Relaxed structures: amorphous La59Si41 oxide

A learned potential made each cell by melting and quenching, and set its density. DFT then relaxed only the atoms.

A cell of the glass (La18O51Si12), relaxed in r2SCAN:
81
Lattice="10.6781 0 0 0 10.6781 0 0 0 10.6781" pbc="T T T"
Si 7.406 4.418 0.029
O 1.895 0.581 0.227
O 8.353 8.593 0.197
Si 0.788 5.51 0.251
O 10.438 6.791 0.443
O 6.762 0.087 0.492
O 5.707 8.425 0.505
La 1.077 8.988 0.608
O 7.891 3.012 0.68
O 2.313 5.804 0.795
Si 7.04 9.205 0.964
O 9.928 0.087 1.102
O 0.309 4.202 1.116
O 7.503 5.544 1.335
La 2.231 2.523 1.744
O 3.916 0.343 1.953
O 4.897 5.767 2.018
La 6.125 1.717 2.367
La 9.137 7.384 2.466
O 7.438 9.107 2.538
Si 9.793 0.613 2.604
Si 6.359 5.425 2.608
La 9.18 3.632 2.716
O 0.822 7.849 2.671
O 0.211 1.827 2.921
O 8.356 1.3 3.017
O 6.724 3.921 3.143
La 2.762 6.361 3.094
O 4.214 2.861 3.157
O 3.418 8.672 3.394
Si 3.873 10.245 3.398
O 6.885 6.458 3.738
O 9.999 10.131 3.699
O 2.066 3.714 3.986
O 5.355 10.572 4.042
O 9.662 5.451 4.073
O 2.755 0.224 4.455
Si 3.629 3.536 4.538
La 1.129 9.037 4.739
La 7.77 9.849 4.784
O 4.143 5.068 4.881
O 9.479 7.864 4.972
O 1.115 6.571 5.159
Si 10.142 6.399 5.307
La 0.922 2.103 5.491
O 6.915 1.104 5.917
O 3.739 2.583 5.863
O 9.159 2.705 5.853
La 6.199 5.883 5.914
O 6.292 8.506 6.057
La 4.613 0.232 6.424
O 0.318 10.626 6.538
Si 7.707 2.372 6.566
O 6.728 3.71 6.645
O 1.172 3.764 6.927
O 9.816 5.994 6.851
O 1.791 8.561 7.124
La 1.98 5.96 7.309
Si 6.496 8.523 7.692
Si 1.033 9.839 7.771
O 8.113 2.068 8.136
O 4.078 5.629 8.083
O 6.787 6.971 8.118
O 7.854 9.341 8.081
La 9.913 3.747 8.198
O 2.167 0.29 8.343
La 4.726 3.369 8.324
O 5.106 9.105 8.256
O 4.954 1.165 8.417
La 9.07 7.266 8.997
O 0.03 9.39 8.991
O 0.148 1.78 9.227
O 0.745 5.39 9.297
Si 1.693 1.415 9.513
La 8.752 0.378 9.626
O 8.422 5.032 9.613
O 2.724 2.648 9.741
O 5.865 4.377 10.21
La 4.369 10.303 10.173
La 4.524 6.612 10.307
O 3.016 8.427 10.345

A cell of the glass (La18O51Si12), relaxed in r2SCAN:
81
Lattice="10.6781 0 0 0 10.6781 0 0 0 10.6781" pbc="T T T"
Si 2.793 5.546 0.089
Si 6.267 10.676 0.132
La 5.994 4.057 0.154
O 3.809 6.799 0.229
O 7.862 10.562 0.278
O 7.631 5.87 0.489
O 0.455 2.274 0.631
O 3.442 4.184 0.734
O 1.331 5.739 0.81
O 3.317 1.256 0.898
O 2.098 8.774 1.078
O 6.778 8.158 1.33
O 7.761 2.811 1.395
O 5.63 0.1 1.668
La 1.248 0.19 1.662
Si 7.225 6.669 1.835
La 0.158 7.519 1.802
Si 4.252 0.923 2.182
O 5.85 5.963 2.34
La 4.291 8.183 2.298
La 1.014 3.746 2.391
O 8.502 6.885 2.826
O 10.231 9.664 2.752
La 7.886 9.725 2.927
Si 8.135 2.839 2.973
O 4.6 2.187 3.12
O 3.501 10.449 3.062
O 9.572 3.541 3.3
O 1.343 1.706 3.512
O 8.118 1.368 3.711
O 0.419 5.928 3.752
O 2.733 7.143 3.815
O 7.15 3.772 3.909
La 4.889 4.553 3.91
O 6.248 8.432 4.012
O 2.533 4.465 4.104
Si 1.875 5.902 4.491
La 8.911 5.495 4.836
La 10.428 0.702 4.991
La 3.106 1.561 5.169
O 8.697 9.775 5.387
Si 5.795 8.102 5.543
O 5.152 6.584 5.557
O 1.678 10.44 5.617
O 4.737 3.371 5.85
O 4.725 9.247 5.916
La 7.008 2.308 6.003
O 1.925 6.112 6.103
La 2.618 8.474 6.076
O 9.679 7.384 6.168
O 10.345 4.503 6.422
O 1.294 2.377 6.513
Si 8.68 8.609 6.491
O 7.11 8.068 6.609
O 9.349 2.046 6.738
O 7.404 4.562 6.658
Si 10.608 3.04 7.079
O 5.838 1.109 7.443
La 4.261 5.313 7.45
O 3.618 7.516 7.992
O 9.049 9.18 8.034
La 0.34 6.079 8.072
Si 7.585 4.891 8.233
O 0.967 8.505 8.363
O 8.742 5.979 8.519
Si 4.948 1.551 8.682
O 0.079 3.275 8.691
O 3.533 0.743 8.752
O 4.552 3.142 8.844
O 6.21 5.629 8.823
O 7.685 3.521 9.111
Si 10.363 9.182 9.122
O 2.425 5.124 9.198
La 7.405 7.765 9.618
La 3.221 8.968 9.559
La 2.236 2.592 9.666
O 0.031 10.64 9.719
O 5.564 9.462 10.008
O 5.886 1.413 10.073
La 9.153 1.879 10.101
O 9.825 8.122 10.258

A cell of the glass (La18O53Si13), relaxed in r2SCAN:
84
Lattice="10.7924 0 0 0 10.7924 0 0 0 10.7924" pbc="T T T"
La 10.371 4.07 0.345
O 8.587 1.863 0.413
La 3.794 3.555 0.458
La 3.287 7.172 0.469
O 10.111 10.609 0.562
O 0.461 7.746 0.709
O 6.196 8.118 0.901
O 6.002 2.312 1.055
O 2.189 5.139 1.101
O 3.484 1.22 1.333
Si 7.538 2.445 1.538
La 1.075 0.849 1.598
O 5.024 5.553 1.59
O 8.085 3.965 1.781
La 7.529 6.378 1.962
O 10.067 5.794 2.096
Si 10.564 7.368 2.189
O 0.485 2.992 2.258
O 3.983 8.564 2.312
Si 5.603 8.77 2.297
O 5.904 10.367 2.324
O 9.25 8.211 2.577
O 7.715 1.75 3.03
O 3.916 3.646 3.017
Si 4.743 5.061 3.13
O 1.049 7.336 3.2
La 1.523 4.815 3.272
La 4.577 1.277 3.43
O 6.377 8.016 3.519
O 10.683 0.127 3.66
O 2.445 0.18 3.825
O 6.202 4.914 3.865
La 8.358 10.352 3.938
O 3.864 6.132 3.98
La 8.284 3.806 4.325
La 2.765 8.332 4.442
Si 1.081 0.26 4.75
O 8.204 6.135 5.172
O 6.237 0.346 5.331
O 0.998 1.731 5.524
O 1.941 4.214 5.548
La 5.906 6.781 5.694
O 3.643 2.088 5.793
O 1.251 9.836 5.822
O 4.73 9.026 5.9
O 9.307 0.229 6.011
Si 2.193 2.733 6.086
O 7.558 2.862 6.25
O 9.929 4.533 6.271
Si 5.974 9.977 6.445
Si 9.164 5.967 6.478
O 2.664 7.329 6.545
O 10.27 7.107 6.738
O 7.204 8.932 6.76
O 4.75 4.764 6.944
La 5.515 2.366 7.173
La 9.58 2.258 7.278
La 10.222 9.498 7.422
La 1.517 5.743 7.503
O 1.822 2.877 7.708
O 8.055 5.919 7.736
O 5.44 10.692 7.836
La 3.181 9.239 7.933
O 5.464 6.956 8.215
Si 4.961 5.426 8.403
O 1.826 0.346 8.528
O 9.416 0.633 8.912
Si 2.228 1.833 8.974
O 6.204 4.452 9.016
O 1.381 7.994 9.043
O 8.813 3.759 9.128
Si 7.793 4.989 9.095
O 3.861 2.009 9.213
O 3.677 5.383 9.394
La 7.161 8.224 9.374
O 9.549 8.251 9.423
O 0.093 5.862 9.622
Si 0.094 7.465 9.907
O 4.076 9.052 10.024
O 1.456 2.459 10.27
O 7.835 6.026 10.344
O 7.489 10.405 10.36
Si 8.923 0.395 10.457
La 5.124 0.191 10.713

A cell of the glass (La18O51Si12), relaxed in r2SCAN:
81
Lattice="10.6781 0 0 0 10.6781 0 0 0 10.6781" pbc="T T T"
La 0.103 8.329 0.052
La 1.191 1.692 0.204
O 5.482 4.843 0.229
Si 1.465 5.098 0.232
O 7.641 7.161 0.487
Si 3.582 9.442 0.568
O 2.465 6.118 1.047
O 0.651 4 1.118
O 9.256 1.361 1.207
O 4.479 8.226 1.173
O 3.329 2.737 1.282
O 8.088 4.452 1.254
Si 6.459 4.368 1.457
O 3.06 10.439 1.708
O 6.131 2.838 1.931
O 10.636 9.914 1.874
Si 9.327 0.104 2.273
O 10.277 7.038 2.46
O 7.968 9.928 2.581
O 1.386 1.954 2.77
Si 2.848 2.65 2.812
La 9.835 3.22 2.831
O 6.088 5.321 2.766
La 7.89 7.204 2.815
La 3.885 6.708 2.955
La 5.414 10.332 2.972
O 1.994 8.146 3.083
O 2.812 4.166 3.59
Si 0.633 7.441 3.627
O 9.753 0.86 3.689
O 5.851 8.096 3.696
O 3.845 1.824 3.798
La 1.584 10.407 3.815
La 5.884 3.292 4.243
O 1.297 6.124 4.432
O 6.234 0.923 4.734
O 8.759 5.854 4.748
O 0.012 8.459 4.749
O 8.295 3.231 4.845
Si 1.735 4.616 4.783
O 4.006 9.755 4.821
O 0.527 3.598 4.886
O 4.429 6.048 5.357
La 8.339 0.297 5.455
Si 8.497 4.595 5.732
La 5.485 8.198 5.998
O 1.772 0.701 6.097
O 7.713 8.803 6.088
La 4.09 0.946 6.219
O 2.476 4.621 6.284
O 6.95 4.873 6.338
O 5.328 2.884 6.609
Si 3.67 5.689 6.74
La 9.533 7.391 6.708
O 9.489 4.628 7.015
O 9.557 1.067 7.203
La 0.57 2.626 7.243
Si 6.076 4.042 7.443
O 3.305 7.012 7.565
O 4.752 4.992 7.846
O 4.449 9.756 7.756
La 1.786 9.812 8.032
O 0.279 8.236 8.17
O 8.105 6.847 8.625
O 6.476 0.489 8.688
O 2.678 1.668 8.844
O 6.84 3.572 8.754
Si 5.47 9.979 9.005
O 6.094 8.45 9.261
La 8.77 0.841 9.374
O 10.227 2.801 9.355
La 8.924 4.778 9.69
Si 7.619 7.921 9.749
O 0.37 10.606 9.7
O 2.545 4.483 9.814
La 4.011 6.538 9.903
O 8.604 9.193 9.858
La 4.424 2.774 9.95
O 0.298 5.968 10.148
O 2.56 8.761 10.186
O 4.654 10.405 10.377

A cell of the glass (La18O53Si13), relaxed in r2SCAN:
84
Lattice="10.7924 0 0 0 10.7924 0 0 0 10.7924" pbc="T T T"
O 9.127 3.058 0.027
O 1.625 8.848 0.121
O 10.624 6.745 0.241
O 4.439 0.428 0.417
La 3.383 7.378 0.752
O 10.663 0.562 0.993
La 7.874 7.757 0.98
La 10.687 4.578 1.076
O 5.814 4.085 1.161
O 6.446 9.783 1.156
O 8.297 5.398 1.346
O 2.239 2.411 1.719
Si 5.034 10.366 1.68
Si 6.973 4.821 2.05
La 8.671 1.797 2.063
O 2.94 5.397 2.25
O 4.067 9.178 2.176
O 6.241 6.255 2.636
O 1.853 7.653 2.629
La 0.061 9.464 2.635
O 9.028 8.025 2.849
O 5.257 0.729 2.869
La 4.182 3.428 2.927
Si 1.478 1.906 3.1
O 10.714 2.483 3.077
O 7.353 3.755 3.214
O 0.445 5.462 3.232
O 1.634 0.299 3.261
Si 1.907 6.146 3.285
O 9.009 0.07 3.584
Si 5.89 6.421 4.244
O 2.285 2.685 4.332
Si 5.356 0.714 4.52
La 2.953 8.946 4.48
O 5.049 5.077 4.639
La 9.744 6.754 4.673
O 2.395 6.359 4.806
O 5.147 7.741 4.774
O 5.339 2.272 4.931
O 0.533 8.749 4.901
O 6.724 10.708 4.911
Si 8.321 0.381 5.019
O 7.287 6.335 5.085
O 4.081 0.067 5.225
O 8.424 1.975 5.265
La 6.997 3.871 5.788
La 10.662 2.809 5.908
O 9.561 4.841 6.038
O 8.831 10.287 6.257
O 1.166 1.031 6.531
La 7.11 8.469 6.515
La 3.244 1.907 6.712
La 3.702 5.912 6.687
O 9.216 7.575 6.85
O 3.127 8.532 6.956
La 0.224 9.637 7.065
O 5.062 3.967 7.244
O 1.895 4.194 7.298
O 5.463 9.945 7.54
O 5.705 6.799 7.897
Si 3.957 9.475 7.972
O 9.461 2.961 8.085
La 9.928 5.73 8.166
O 3.18 0.016 8.442
O 0.425 7.831 8.723
Si 2.211 4.196 8.933
O 7.952 4.781 9.115
O 0.073 0.146 9.219
O 6.997 2.392 9.233
O 3.276 5.423 9.224
O 2.959 2.772 9.257
Si 8.451 3.183 9.317
Si 5.756 7.651 9.268
O 7.097 8.56 9.288
O 4.364 8.587 9.375
La 5.543 4.4 9.485
La 6.312 0.132 9.667
O 0.84 4.438 9.738
Si 0.321 8.099 10.297
La 2.158 0.861 10.514
Si 9.904 10.745 10.475
O 8.388 0.431 10.599
O 5.671 6.746 10.605
O 9.821 9.089 10.748

A cell of the glass (La18O51Si12), relaxed in r2SCAN:
81
Lattice="10.6781 0 0 0 10.6781 0 0 0 10.6781" pbc="T T T"
O 7.522 1.463 0.163
La 6.096 6.312 0.239
O 0.302 2.265 0.345
La 7.875 9.45 0.333
O 1.49 6.173 0.509
La 4.181 10.214 0.53
O 10.624 10.238 0.52
O 4.931 1.996 0.884
Si 2.916 5.454 0.949
O 8.098 4.333 1.129
Si 0.456 0.881 1.308
Si 6.432 1.514 1.354
La 10.438 4.893 1.549
O 2.36 4.086 1.623
O 1.985 0.831 1.815
O 3.669 6.51 1.925
O 6.244 10.652 1.875
La 1.659 8.217 2.006
O 5.781 4.747 2.373
O 9.814 7.053 2.36
O 7.089 7.556 2.424
Si 7.228 4.031 2.478
O 10.127 1.093 2.603
O 6.937 2.403 2.632
O 8.735 9.461 2.807
La 3.236 2.481 2.947
O 3.653 9.327 2.979
Si 8.553 7.789 3.078
Si 9.796 10.472 3.569
O 0.464 9.613 3.814
O 7.976 4.357 3.867
O 0.384 4.695 3.869
La 4.688 6.078 4.069
La 5.568 9.684 4.102
O 2.04 6.841 4.234
O 4.9 1.409 4.485
O 3.015 4.45 4.477
Si 1.644 5.312 4.719
O 8.568 7.618 4.7
O 9.112 0.36 4.929
O 2.369 1.646 5.243
O 4.804 7.913 5.406
La 2.149 8.922 5.445
La 6.89 2.628 5.614
La 9.249 5.347 5.6
Si 3.865 1.271 5.795
O 3.854 10.364 6.146
La 0.116 1.664 6.166
O 6.372 4.857 6.237
O 1.062 5.409 6.255
O 9.083 3.21 6.407
La 8.889 8.997 6.649
O 6.669 10.115 6.602
O 0.345 9.996 6.78
O 4.551 2.195 6.908
O 8.825 6.729 7.513
O 4.095 4.952 7.671
Si 5.706 5.217 7.7
O 2.578 8.114 7.666
O 7.276 1.742 7.784
La 4.851 8.6 7.769
Si 6.822 0.226 8.064
O 5.972 6.7 8.286
O 10.658 1.749 8.535
La 1.954 5.888 8.494
O 8.086 10.057 8.706
O 5.449 0.113 8.921
O 6.353 4.227 8.894
O 0.005 7.581 9.01
La 4.256 2.896 9.148
O 1.869 3.566 9.15
Si 9.352 6.63 9.074
La 1.075 9.629 9.061
La 8.495 3.057 9.328
O 9.809 5.099 9.457
O 2.356 1.079 9.606
Si 1.162 2.191 9.561
O 8.297 7.198 10.17
O 3.871 5.206 10.345
O 5.735 8.535 10.576
O 2.536 8.847 10.658
